Relaxed structures from a DFT study of the Σ15 (5-12)[11-2] symmetric tilt grain boundary in fcc Au

They can include metastable forms and reference structures, such as a clean host or a free molecule. Learned potentials proposed many of the starting structures, and made any amorphous part.

One form of the boundary (Au68), relaxed in r2SCAN:
68
Lattice="5.0514 0 0 0 9.2226 0 0 0 26.2279" pbc="T T T"
Au 2.082 8.284 0.209
Au 1.251 1.824 0.579
Au 0.441 4.643 0.934
Au 4.615 7.399 1.349
Au 3.772 0.892 1.693
Au 2.954 3.703 2.008
Au 2.08 6.513 2.481
Au 1.223 0.003 2.929
Au 0.429 2.738 3.157
Au 4.574 5.573 3.534
Au 3.711 8.381 4.111
Au 3.024 1.878 4.276
Au 2.021 4.543 4.616
Au 1.099 7.42 5.154
Au 0.771 1.024 5.661
Au 4.645 3.756 5.739
Au 3.429 6.307 6.095
Au 3.429 1.696 7.025
Au 4.645 8.368 7.381
Au 0.771 5.635 7.459
Au 1.099 2.809 7.966
Au 2.021 9.154 8.503
Au 3.024 6.49 8.844
Au 3.711 3.769 9.009
Au 4.574 0.961 9.586
Au 0.429 7.349 9.963
Au 1.223 4.614 10.191
Au 2.08 1.902 10.639
Au 2.954 8.314 11.112
Au 3.772 5.503 11.427
Au 4.615 2.788 11.77
Au 0.441 0.031 12.186
Au 1.251 6.436 12.541
Au 2.082 3.672 12.911
Au 2.969 0.939 13.323
Au 3.801 7.398 13.692
Au 4.611 4.58 14.048
Au 0.436 1.824 14.463
Au 1.28 8.331 14.807
Au 2.097 5.52 15.122
Au 2.972 2.709 15.595
Au 3.828 9.22 16.043
Au 4.623 6.485 16.271
Au 0.478 3.65 16.648
Au 1.341 0.842 17.225
Au 2.027 7.344 17.39
Au 3.031 4.68 17.73
Au 3.952 1.802 18.268
Au 4.28 8.198 18.774
Au 0.407 5.466 18.853
Au 1.622 2.915 19.209
Au 1.622 7.527 20.139
Au 0.407 0.855 20.494
Au 4.28 3.587 20.573
Au 3.952 6.414 21.08
Au 3.031 0.068 21.617
Au 2.027 2.733 21.958
Au 1.341 5.453 22.123
Au 0.478 8.261 22.7
Au 4.623 1.873 23.077
Au 3.828 4.608 23.305
Au 2.972 7.321 23.753
Au 2.097 0.909 24.226
Au 1.28 3.72 24.541
Au 0.436 6.435 24.884
Au 4.611 9.191 25.3
Au 3.801 2.787 25.655
Au 2.969 5.55 26.025

One form of the boundary (Au66), relaxed in r2SCAN:
66
Lattice="5.0514 0 0 0 9.2226 0 0 0 25.4325" pbc="T T T"
Au 3.03 6.625 0.094
Au 2.212 0.154 0.484
Au 1.373 2.974 0.88
Au 0.518 5.742 1.238
Au 4.71 8.442 1.61
Au 3.908 2.031 1.967
Au 3.057 4.835 2.387
Au 2.183 7.524 2.785
Au 1.364 1.061 3.038
Au 0.523 3.962 3.485
Au 4.709 6.649 3.99
Au 3.868 0.119 4.225
Au 3.008 2.929 4.525
Au 2.157 5.811 5.16
Au 1.381 8.519 5.425
Au 0.451 2.025 5.534
Au 4.611 4.757 6.215
Au 4.172 7.444 6.782
Au 3.284 0.942 6.874
Au 2.019 3.741 7.035
Au 0.878 1.509 8.202
Au 1.738 8.027 8.162
Au 3.072 5.573 8.661
Au 3.602 2.682 9.114
Au 4.307 8.864 9.366
Au 0.408 6.272 9.824
Au 1.139 3.601 10.106
Au 1.979 0.714 10.619
Au 2.814 7.183 10.995
Au 3.7 4.447 11.315
Au 4.548 1.665 11.64
Au 0.276 8.134 12.081
Au 1.161 5.331 12.467
Au 2.021 2.598 12.81
Au 2.839 9.068 13.2
Au 3.678 6.248 13.596
Au 4.534 3.48 13.954
Au 0.342 0.78 14.326
Au 1.144 7.191 14.683
Au 1.994 4.387 15.104
Au 2.868 1.699 15.501
Au 3.687 8.162 15.755
Au 4.528 5.261 16.201
Au 0.342 2.573 16.707
Au 1.183 9.104 16.942
Au 2.043 6.294 17.242
Au 2.895 3.412 17.876
Au 3.67 0.703 18.141
Au 4.6 7.198 18.25
Au 0.44 4.466 18.931
Au 0.879 1.779 19.498
Au 1.768 8.281 19.591
Au 3.032 5.481 19.751
Au 3.314 1.196 20.878
Au 4.173 7.714 20.919
Au 1.979 3.65 21.377
Au 1.45 6.541 21.83
Au 0.744 0.358 22.083
Au 4.644 2.95 22.54
Au 3.912 5.622 22.822
Au 3.072 8.509 23.335
Au 2.238 2.04 23.711
Au 1.352 4.775 24.031
Au 0.503 7.558 24.356
Au 4.775 1.088 24.797
Au 3.89 3.892 25.183

One form of the boundary (Au66), relaxed in r2SCAN:
66
Lattice="5.0514 0 0 0 9.2226 0 0 0 25.4326" pbc="T T T"
Au 4.71 8.443 0.23
Au 3.908 2.031 0.587
Au 3.057 4.835 1.007
Au 2.184 7.523 1.405
Au 1.365 1.06 1.658
Au 0.523 3.962 2.105
Au 4.71 6.649 2.61
Au 3.868 0.119 2.845
Au 3.009 2.929 3.145
Au 2.157 5.81 3.779
Au 1.382 8.518 4.044
Au 0.451 2.024 4.154
Au 4.611 4.756 4.835
Au 4.172 7.444 5.4
Au 3.283 0.942 5.494
Au 2.019 3.741 5.655
Au 0.878 1.508 6.822
Au 1.737 8.026 6.781
Au 3.073 5.573 7.28
Au 3.601 2.681 7.734
Au 4.306 8.864 7.986
Au 0.407 6.272 8.444
Au 1.139 3.6 8.726
Au 1.979 0.713 9.239
Au 2.813 7.182 9.615
Au 3.699 4.447 9.935
Au 4.548 1.664 10.26
Au 0.276 8.134 10.7
Au 1.161 5.33 11.087
Au 2.021 2.597 11.43
Au 2.839 9.068 11.82
Au 3.678 6.248 12.216
Au 4.534 3.48 12.574
Au 0.341 0.78 12.946
Au 1.143 7.192 13.303
Au 1.994 4.388 13.724
Au 2.868 1.699 14.121
Au 3.687 8.162 14.374
Au 4.528 5.261 14.821
Au 0.342 2.574 15.326
Au 1.183 9.104 15.561
Au 2.043 6.294 15.862
Au 2.895 3.413 16.495
Au 3.67 0.704 16.76
Au 4.6 7.199 16.87
Au 0.44 4.466 17.551
Au 0.88 1.779 18.117
Au 1.768 8.281 18.21
Au 3.033 5.482 18.371
Au 3.314 1.197 19.498
Au 4.174 7.714 19.539
Au 1.979 3.65 19.997
Au 1.45 6.541 20.45
Au 0.745 0.359 20.702
Au 4.644 2.951 21.16
Au 3.913 5.622 21.442
Au 3.073 8.509 21.955
Au 2.238 2.04 22.331
Au 1.352 4.776 22.651
Au 0.504 7.558 22.976
Au 4.776 1.089 23.417
Au 3.891 3.892 23.803
Au 3.03 6.625 24.146
Au 2.212 0.154 24.536
Au 1.374 2.974 24.932
Au 0.518 5.742 25.29

One form of the boundary (Au136), relaxed in r2SCAN:
136
Lattice="10.1029 0 0 5.0514 9.2226 0 0 0 26.3366" pbc="T T T"
Au 3.783 0.454 0.22
Au 8.826 0.452 0.253
Au 8.006 3.223 0.618
Au 2.94 3.254 0.625
Au 7.163 5.969 0.96
Au 12.2 5.999 0.967
Au 11.38 8.77 1.332
Au 6.32 8.768 1.366
Au 5.479 2.317 1.708
Au 10.511 2.318 1.782
Au 4.601 5.058 2.128
Au 9.65 5.054 2.12
Au 8.867 7.814 2.427
Au 13.909 7.832 2.501
Au 2.95 1.413 2.852
Au 8.032 1.403 2.895
Au 7.156 4.121 3.272
Au 12.145 4.156 3.258
Au 6.306 6.854 3.525
Au 11.342 6.884 3.552
Au 5.495 0.521 3.939
Au 0.437 0.546 4.059
Au 4.629 3.253 4.381
Au 9.664 3.192 4.565
Au 3.685 5.884 4.819
Au 8.764 5.884 4.812
Au 7.994 8.699 4.942
Au 13.065 8.752 5.041
Au 2.113 2.486 5.534
Au 7.17 2.371 5.557
Au 6.214 4.978 5.981
Au 11.258 5.077 5.991
Au 5.402 7.726 6.008
Au 10.437 7.837 6.034
Au 4.535 1.472 6.615
Au 1.947 0.447 7.3
Au 8.784 4.065 7.309
Au 3.733 4.065 7.445
Au 7.957 6.898 7.367
Au 13.008 6.898 7.386
Au 6.999 0.447 7.453
Au 9.587 1.472 8.138
Au 10.454 7.726 8.745
Au 5.386 7.837 8.719
Au 11.266 4.978 8.773
Au 6.207 5.077 8.762
Au 2.119 2.371 9.197
Au 7.165 2.486 9.22
Au 8.013 8.752 9.712
Au 13.046 8.699 9.811
Au 3.712 5.884 9.941
Au 8.736 5.884 9.934
Au 4.612 3.192 10.189
Au 9.681 3.253 10.372
Au 5.489 0.546 10.695
Au 0.443 0.521 10.814
Au 6.29 6.884 11.201
Au 11.358 6.854 11.228
Au 12.207 4.121 11.481
Au 7.094 4.156 11.496
Au 2.981 1.403 11.858
Au 8.001 1.413 11.901
Au 8.857 7.832 12.252
Au 13.918 7.814 12.326
Au 4.598 5.054 12.633
Au 9.652 5.058 12.625
Au 5.46 2.318 12.971
Au 10.53 2.317 13.046
Au 6.329 8.77 13.421
Au 11.372 8.768 13.388
Au 7.148 5.999 13.786
Au 12.214 5.969 13.794
Au 2.954 3.223 14.136
Au 7.992 3.254 14.128
Au 3.774 0.452 14.501
Au 8.834 0.454 14.534
Au 9.675 6.906 14.876
Au 4.643 6.905 14.951
Au 5.504 4.168 15.288
Au 10.553 4.165 15.296
Au 6.288 1.408 15.595
Au 1.246 1.391 15.67
Au 12.205 7.809 16.02
Au 7.122 7.819 16.063
Au 3.009 5.066 16.426
Au 7.998 5.102 16.441
Au 3.813 2.339 16.72
Au 8.848 2.368 16.694
Au 9.66 8.702 17.108
Au 14.717 8.676 17.227
Au 10.525 5.97 17.55
Au 5.491 6.031 17.733
Au 6.391 3.339 17.98
Au 11.47 3.339 17.988
Au 7.16 0.523 18.11
Au 2.089 0.47 18.21
Au 13.041 6.736 18.702
Au 7.984 6.851 18.725
Au 8.94 4.244 19.149
Au 4.717 1.386 19.202
Au 9.752 1.496 19.176
Au 3.896 4.145 19.159
Au 10.619 7.751 19.784
Au 7.197 2.325 20.535
Au 6.37 5.157 20.477
Au 13.207 8.776 20.469
Au 2.146 2.325 20.555
Au 11.422 5.157 20.613
Au 8.156 8.776 20.621
Au 5.568 7.751 21.306
Au 9.769 1.386 21.887
Au 4.7 1.496 21.914
Au 8.947 4.145 21.931
Au 3.889 4.244 21.941
Au 7.989 6.736 22.388
Au 13.036 6.851 22.365
Au 7.141 0.47 22.88
Au 2.108 0.523 22.98
Au 6.418 3.339 23.102
Au 11.442 3.339 23.11
Au 10.542 6.031 23.357
Au 5.474 5.97 23.54
Au 9.666 8.676 23.863
Au 14.711 8.702 23.982
Au 8.864 2.339 24.37
Au 3.796 2.368 24.396
Au 2.947 5.102 24.649
Au 8.06 5.066 24.664
Au 12.174 7.819 25.026
Au 7.153 7.809 25.07
Au 6.297 1.391 25.42
Au 1.236 1.408 25.495
Au 5.502 4.165 25.793
Au 10.556 4.168 25.802
Au 9.695 6.905 26.139
Au 4.624 6.906 26.214

One form of the boundary (Au134), relaxed in r2SCAN:
134
Lattice="10.1029 0 0 5.0514 9.2226 0 0 0 25.8394" pbc="T T T"
Au 7.191 8.324 0.209
Au 12.243 8.33 0.184
Au 1.317 1.885 0.569
Au 6.354 1.88 0.581
Au 10.58 4.703 0.943
Au 5.531 4.674 0.963
Au 4.697 7.414 1.334
Au 9.715 7.451 1.348
Au 8.884 0.941 1.631
Au 3.825 0.929 1.697
Au 2.976 3.782 2.065
Au 8.041 3.773 2.05
Au 7.209 6.51 2.526
Au 12.252 6.552 2.471
Au 1.353 0.019 2.867
Au 6.33 0.006 2.903
Au 10.579 2.799 3.116
Au 5.451 2.745 3.168
Au 4.584 5.591 3.611
Au 9.741 5.676 3.551
Au 13.94 8.385 3.937
Au 8.066 1.878 4.197
Au 8.925 8.417 4.185
Au 2.977 1.95 4.266
Au 6.963 4.463 4.687
Au 12.192 4.788 4.776
Au 6.216 7.399 5.098
Au 11.613 7.492 5.329
Au 0.644 1.004 5.494
Au 5.761 1.036 5.581
Au 9.704 3.729 5.617
Au 4.446 3.802 5.822
Au 8.489 6.211 6.008
Au 14.113 8.095 6.722
Au 8.441 1.695 6.941
Au 3.311 1.534 6.978
Au 9.63 8.301 7.241
Au 10.882 5.569 7.334
Au 5.605 5.722 7.37
Au 6.667 8.717 7.707
Au 11.118 2.721 7.86
Au 6.115 2.817 7.852
Au 12.053 9.102 8.34
Au 13.114 6.41 8.642
Au 7.99 6.426 8.718
Au 3.64 3.712 8.799
Au 8.719 3.71 8.933
Au 9.629 0.786 9.343
Au 4.536 0.898 9.43
Au 5.419 7.316 9.783
Au 10.487 7.265 9.781
Au 11.303 4.545 10.056
Au 6.214 4.565 10.075
Au 2.034 1.779 10.385
Au 7.118 1.83 10.472
Au 7.932 8.286 10.868
Au 12.999 8.254 10.917
Au 3.724 5.441 11.254
Au 8.787 5.459 11.274
Au 4.555 2.726 11.584
Au 9.642 2.714 11.583
Au 5.435 9.199 11.974
Au 10.482 9.184 11.994
Au 6.264 6.385 12.37
Au 11.317 6.384 12.382
Au 2.031 3.618 12.725
Au 7.097 3.617 12.741
Au 2.912 0.893 13.103
Au 7.964 0.899 13.128
Au 8.801 7.343 13.501
Au 13.837 7.338 13.488
Au 4.574 4.519 13.862
Au 9.623 4.548 13.883
Au 5.439 1.772 14.268
Au 10.457 1.809 14.254
Au 6.271 8.281 14.551
Au 11.329 8.293 14.617
Au 7.113 5.45 14.97
Au 12.178 5.441 14.984
Au 2.902 2.671 15.391
Au 7.946 2.713 15.446
Au 8.825 9.217 15.823
Au 13.801 9.204 15.786
Au 4.575 6.423 16.036
Au 9.703 6.478 16.088
Au 5.413 3.547 16.471
Au 10.57 3.631 16.531
Au 1.214 0.838 16.857
Au 6.229 0.806 17.104
Au 7.088 7.344 17.116
Au 12.177 7.273 17.186
Au 8.191 4.759 17.607
Au 2.962 4.435 17.696
Au 8.938 1.824 18.018
Au 3.541 1.73 18.248
Au 14.511 8.219 18.414
Au 5.451 5.494 18.537
Au 9.393 8.186 18.5
Au 10.708 5.42 18.742
Au 6.666 3.012 18.927
Au 1.041 1.128 19.641
Au 6.714 7.528 19.861
Au 11.843 7.688 19.898
Au 5.525 0.922 20.161
Au 9.55 3.501 20.289
Au 4.272 3.653 20.254
Au 8.487 0.505 20.627
Au 9.04 6.406 20.771
Au 4.036 6.502 20.779
Au 3.101 0.12 21.26
Au 2.04 2.813 21.562
Au 7.164 2.796 21.638
Au 11.514 5.511 21.719
Au 6.435 5.513 21.853
Au 10.618 8.325 22.35
Au 5.525 8.436 22.262
Au 9.735 1.907 22.702
Au 4.668 1.958 22.7
Au 3.851 4.678 22.975
Au 8.941 4.658 22.994
Au 13.12 7.444 23.305
Au 8.037 7.393 23.392
Au 7.222 0.937 23.787
Au 2.155 0.969 23.836
Au 6.367 3.763 24.194
Au 11.43 3.781 24.173
Au 5.512 6.509 24.502
Au 10.599 6.497 24.503
Au 4.673 0.038 24.914
Au 9.719 0.023 24.893
Au 3.837 2.839 25.301
Au 8.89 2.838 25.29
Au 13.123 5.605 25.644
Au 8.057 5.605 25.661

The cleaved cell (Au68), relaxed in r2SCAN:
68
Lattice="5.0514 0 0 0 9.2226 0 0 0 39.2279" pbc="T T F"
Au 3.736 1.727 7.119
Au 4.498 8.253 7.396
Au 0.296 5.563 7.705
Au 1.18 2.823 7.89
Au 1.952 9.182 8.221
Au 2.796 6.437 8.589
Au 3.678 3.754 8.993
Au 4.686 0.941 9.587
Au 0.437 7.383 9.912
Au 1.259 4.58 10.232
Au 2.163 1.845 10.607
Au 2.96 8.3 10.988
Au 3.778 5.53 11.329
Au 4.644 2.795 11.741
Au 0.457 0.021 12.141
Au 1.26 6.446 12.479
Au 2.113 3.674 12.877
Au 2.995 0.931 13.284
Au 3.806 7.397 13.618
Au 4.634 4.596 13.995
Au 0.46 1.834 14.41
Au 1.291 8.341 14.74
Au 2.116 5.546 15.063
Au 2.999 2.738 15.541
Au 3.847 0.016 15.978
Au 4.643 6.51 16.213
Au 0.5 3.679 16.6
Au 1.359 0.887 17.159
Au 2.04 7.386 17.328
Au 3.051 4.722 17.671
Au 3.967 1.822 18.204
Au 4.297 8.223 18.717
Au 0.432 5.498 18.806
Au 1.653 2.955 19.155
Au 1.653 7.567 20.073
Au 0.432 0.886 20.422
Au 4.297 3.612 20.511
Au 3.967 6.433 21.024
Au 3.051 0.11 21.556
Au 2.04 2.774 21.9
Au 1.359 5.498 22.069
Au 0.5 8.291 22.627
Au 4.643 1.899 23.015
Au 3.847 4.628 23.25
Au 2.999 7.349 23.687
Au 2.116 0.935 24.165
Au 1.291 3.729 24.488
Au 0.46 6.445 24.818
Au 4.634 9.208 25.232
Au 3.806 2.786 25.61
Au 2.995 5.542 25.944
Au 2.113 8.286 26.351
Au 1.26 1.835 26.749
Au 0.457 4.632 27.087
Au 4.644 7.406 27.487
Au 3.778 0.919 27.899
Au 2.96 3.689 28.24
Au 2.163 6.456 28.621
Au 1.259 9.191 28.995
Au 0.437 2.772 29.316
Au 4.686 5.553 29.641
Au 3.678 8.365 30.235
Au 2.796 1.825 30.639
Au 1.952 4.571 31.007
Au 1.18 7.434 31.338
Au 0.296 0.951 31.523
Au 4.498 3.642 31.832
Au 3.736 6.338 32.109

The cleaved cell (Au68), relaxed in r2SCAN:
68
Lattice="5.0514 0 0 0 9.2226 0 0 0 39.2279" pbc="T T F"
Au 4.539 0.773 7.076
Au 0.24 7.304 7.351
Au 1.1 4.616 7.665
Au 1.985 1.867 7.845
Au 2.744 8.231 8.168
Au 3.599 5.49 8.569
Au 4.484 2.802 8.95
Au 0.448 0.014 9.55
Au 1.222 6.439 9.864
Au 2.052 3.609 10.191
Au 2.98 0.898 10.591
Au 3.759 7.376 10.933
Au 4.58 4.559 11.285
Au 0.409 1.824 11.74
Au 1.258 8.32 12.101
Au 2.073 5.489 12.39
Au 2.943 2.695 12.874
Au 3.803 9.204 13.335
Au 4.594 6.463 13.533
Au 0.444 3.635 13.925
Au 1.31 0.829 14.509
Au 1.994 7.329 14.658
Au 2.998 4.674 14.995
Au 3.926 1.795 15.544
Au 0.376 5.459 16.13
Au 4.24 8.188 16.061
Au 1.6 2.916 16.489
Au 1.594 7.523 17.406
Au 0.384 0.849 17.763
Au 4.247 3.581 17.845
Au 3.919 6.405 18.357
Au 3.001 0.071 18.881
Au 1.995 2.732 19.235
Au 1.303 5.45 19.398
Au 0.449 8.254 19.965
Au 4.594 1.866 20.346
Au 3.791 4.598 20.583
Au 2.946 7.317 21.019
Au 2.071 0.904 21.495
Au 1.242 3.705 21.815
Au 0.416 6.417 22.148
Au 4.59 9.184 22.561
Au 3.766 2.763 22.937
Au 2.945 5.515 23.279
Au 2.065 8.263 23.687
Au 1.217 1.815 24.081
Au 0.398 4.601 24.441
Au 4.596 7.356 24.812
Au 3.744 0.873 25.199
Au 2.904 3.659 25.533
Au 2.072 6.453 25.93
Au 1.217 9.186 26.341
Au 0.377 2.718 26.685
Au 4.567 5.518 27.034
Au 3.712 8.32 27.524
Au 2.911 1.789 27.835
Au 2.027 4.605 28.141
Au 1.193 7.378 28.615
Au 0.456 0.823 28.983
Au 4.556 3.627 29.227
Au 3.674 6.446 29.602
Au 1.974 2.831 30.406
Au 1.007 5.495 30.853
Au 0.005 8.287 31.264
Au 4.615 1.855 31.471
Au 2.305 0.448 31.6
Au 3.625 4.513 31.785
Au 2.738 7.099 32.152
